Relaxed crystal structures

Cs3Li3As2 (R-3m), relaxed in r2SCAN+rVV10:
{"group": "R-3m", "cell": {"a": 6.457, "c": 22.137}, "sites": [["Cs", "3a", 0, 0, 0], ["Cs", "6c", 0, 0, 0.4018], ["Li", "9d", 0.5, 0, 0.5], ["As", "6c", 0, 0, 0.2397]]}

As2Se3 (P21/c), relaxed in r2SCAN+rVV10:
{"group": "P2_1/n", "cell": {"a": 12.085, "b": 10.003, "c": 4.327, "beta": 90.53}, "sites": [["As", "4e", 0.2646, 0.1972, 0.8908], ["As", "4e", 0.4892, 0.3244, 0.382], ["Se", "4e", 0.4029, 0.1195, 0.5322], ["Se", "4e", 0.3468, 0.4086, 0.0306], ["Se", "4e", 0.1218, 0.2978, 0.5629]]}

Ca3AsN (Pm-3m), relaxed in r2SCAN+rVV10:
{"group": "Pm-3m", "cell": {"a": 4.723}, "sites": [["As", "1a", 0, 0, 0], ["N", "1b", 0.5, 0.5, 0.5], ["Ca", "3c", 0, 0.5, 0.5]]}

Ca2Sc2CAs2 (I4/mmm), relaxed in r2SCAN+rVV10:
{"group": "I4/mmm", "cell": {"a": 4.401, "c": 15.008}, "sites": [["C", "2a", 0, 0, 0], ["Sc", "4c", 0, 0.5, 0], ["Ca", "4e", 0, 0, 0.1689], ["As", "4e", 0, 0, 0.3702]]}

Ca2ScCAs (Pnma), relaxed in r2SCAN+rVV10:
{"group": "Pbnm", "cell": {"a": 6.898, "b": 7.067, "c": 8.664}, "sites": [["C", "4b", 0.5, 0, 0], ["Sc", "4c", 0.0954, 0.4587, 0.25], ["Ca", "8d", 0.7055, 0.2937, 0.047], ["As", "4c", 1.0226, 0.0638, 0.25]]}

Ca3AsN (Pnma), relaxed in r2SCAN+rVV10:
{"group": "Pbnm", "cell": {"a": 6.679, "b": 6.675, "c": 9.473}, "sites": [["N", "4b", 0.5, 0, 0], ["Ca", "4c", 0.0379, 0.4947, 0.25], ["Ca", "8d", 0.7192, 0.2809, 0.0195], ["As", "4c", 0.9983, 0.0155, 0.25]]}

Be3As2 (P42/nmc), relaxed in r2SCAN+rVV10:
{"group": "P4_2/nmc", "origin": 1, "cell": {"a": 7.452, "c": 10.617}, "sites": [["Be", "8g", 0, 0.2428, 0.121], ["Be", "8g", 0, 0.2576, 0.3811], ["Be", "8g", 0, 0.2478, 0.6317], ["As", "4c", 0, 0, 0.2495], ["As", "4d", 0, 0.5, 0.247], ["As", "8f", 0.2486, 0.2486, 0]]}

ScBe3As3 (P63/mmc), relaxed in r2SCAN+rVV10:
{"group": "P6_3/mmc", "cell": {"a": 3.76, "c": 18.842}, "sites": [["Sc", "2a", 0, 0, 0], ["As", "4f", "1/3", "2/3", 0.0889], ["Be", "4f", "1/3", "2/3", 0.6291], ["As", "2d", "1/3", "2/3", 0.75], ["Be", "2c", "1/3", "2/3", 0.25]]}

Ba3AsN (Pnma), relaxed in r2SCAN+rVV10:
{"group": "Pbnm", "cell": {"a": 7.497, "b": 7.677, "c": 10.74}, "sites": [["N", "4b", 0.5, 0, 0], ["Ba", "4c", 0.0758, 0.4766, 0.25], ["Ba", "8d", 0.7045, 0.2944, 0.0406], ["As", "4c", 0.9878, 0.0465, 0.25]]}
